Relaxed structures: NaAuI3

Films of NaAuI3 were cut with (010) or (100) faces. Each has the bulk's composition, and bare surfaces. Indices refer to the conventional cell of the ordered crystal (C2/m). The in-plane lattice was held at the bulk's, and all atoms relaxed.

NaAuI3 (C2/m), relaxed in PBEsol (Quantum ESPRESSO):
{"group": "C2/m", "cell": {"a": 11.814, "b": 8.058, "c": 7.845, "beta": 111.1}, "sites": [["Au", "2a", 0, 0, 0], ["Au", "2d", 0, 0.5, 0.5], ["I", "4i", 0.2347, 0, 0.0835], ["I", "8j", 0.0661, 0.265, 0.3145], ["Na", "4i", 0.1947, 0, 0.6638]]}

NaAuI3 (C2/m), relaxed in HSE06 (VASP):
{"group": "C2/m", "cell": {"a": 12.745, "b": 8.424, "c": 7.839, "beta": 110.36}, "sites": [["Au", "2a", 0, 0, 0], ["Au", "2d", 0, 0.5, 0.5], ["I", "4i", 0.214, 0, 0.0643], ["I", "8j", 0.0761, 0.2774, 0.3345], ["Na", "4i", 0.208, 0, 0.6616]]}

The (010) surface of NaAuI3 (C2/m), 8.1 Å film, relaxed in r2SCAN (VASP):
20
Lattice="11.9027 0.2869 0 -2.3533 7.4712 0 0 0 20.8136" pbc="T T F"
I 10.271 2.149 6.873
I -0.721 5.609 6.873
I 2.482 2.692 7.807
I 7.067 5.066 7.807
Au 4.775 3.879 7.92
Au -1.177 3.736 8.705
Na 8.618 0.349 8.891
Na 0.931 7.41 8.891
I 6.092 1.993 10.171
I 3.458 5.765 10.171
I 10.586 2.173 10.642
I -1.036 5.585 10.642
Na 8.059 3.817 11.923
Na 1.49 3.941 11.923
Au 5.951 0.143 12.109
Au 0 0 12.894
I 2.293 1.187 13.007
I 7.257 6.571 13.007
I 6.407 2.017 13.941
I 3.143 5.741 13.941

The (010) surface of NaAuI3 (C2/m), 8.1 Å film, relaxed in PBEsol (Quantum ESPRESSO):
20
Lattice="11.5897 0.0265 0 -2.4544 7.4531 0 0 0 20.8136" pbc="T T F"
I 9.967 1.867 6.965
I -0.831 5.613 6.965
I 2.221 2.689 7.884
I 6.915 4.79 7.884
Au 4.568 3.74 8.049
Au -1.227 3.727 8.783
Na 8.394 0.03 8.974
Na 0.741 7.45 8.974
I 5.865 1.85 10.096
I 3.27 5.63 10.096
I 10.292 1.917 10.717
I -1.157 5.563 10.717
Na 1.372 3.743 11.84
Na 7.763 3.736 11.84
Au 5.795 0.013 12.031
Au 0 0 12.764
I 2.347 1.051 12.93
I 6.788 6.429 12.93
I 6.191 1.899 13.849
I 2.945 5.58 13.849

The (010) surface of NaAuI3 (C2/m), 8.1 Å film, relaxed in HSE06 (VASP):
20
Lattice="12.488 0.4352 0 -2.3749 7.4312 0 0 0 20.8136" pbc="T T F"
I 10.83 2.333 6.867
I -0.717 5.533 6.867
I 2.778 2.735 7.744
I 7.335 5.131 7.744
Au 5.057 3.933 7.801
Au -1.187 3.716 8.716
Na 9.101 0.511 8.775
Na 1.012 7.356 8.775
I 6.565 2.034 10.19
I 3.548 5.832 10.19
I 10.979 2.334 10.624
I -0.866 5.532 10.624
Na 8.444 3.858 12.039
Na 1.669 4.009 12.039
Au 6.244 0.218 12.098
Au 0 0 13.013
I 2.278 1.198 13.069
I 7.835 6.668 13.069
I 6.714 2.035 13.947
I 3.399 5.831 13.947

The (100) surface of NaAuI3 (C2/m), 11.0 Å film, relaxed in r2SCAN (VASP):
20
Lattice="7.8319 0 0 0 8.3637 0 0 0 23.6713" pbc="T T F"
I 1.297 4.182 6.335
Na 6.296 4.182 7.572
I 4.057 1.885 8.002
I 4.057 6.479 8.002
Au 5.716 0 8.887
Au 1.967 4.182 8.854
I 7.414 1.909 9.728
I 7.414 6.455 9.728
I 2.411 4.182 11.439
Na 5.527 4.182 11.536
Na 0.765 0 12.136
I 3.88 0 12.232
I 6.709 2.273 13.943
I 6.709 6.091 13.943
Au 4.324 0 14.817
Au 0.575 4.182 14.784
I 2.234 2.297 15.669
I 2.234 6.067 15.669
Na 7.828 0 16.099
I 4.994 0 17.336

The (100) surface of NaAuI3 (C2/m), 11.0 Å film, relaxed in PBEsol (Quantum ESPRESSO):
20
Lattice="7.8468 0 0 0 8.057 0 0 0 23.6713" pbc="T T F"
I 1.684 4.028 6.472
Na 6.675 4.028 7.599
I 4.361 1.918 8.368
I 4.361 6.139 8.368
Au 2.158 4.028 9.038
Au 6.048 0 9.129
I 7.804 1.87 9.845
I 7.804 6.187 9.845
Na 5.478 4.028 11.135
I 2.419 4.028 11.641
I 3.884 0 12.03
Na 0.825 0 12.537
I 6.346 2.158 13.826
I 6.346 5.899 13.826
Au 0.255 4.028 14.542
Au 4.145 0 14.634
I 1.942 2.111 15.303
I 1.942 5.946 15.303
Na 7.475 0 16.072
I 4.619 0 17.199
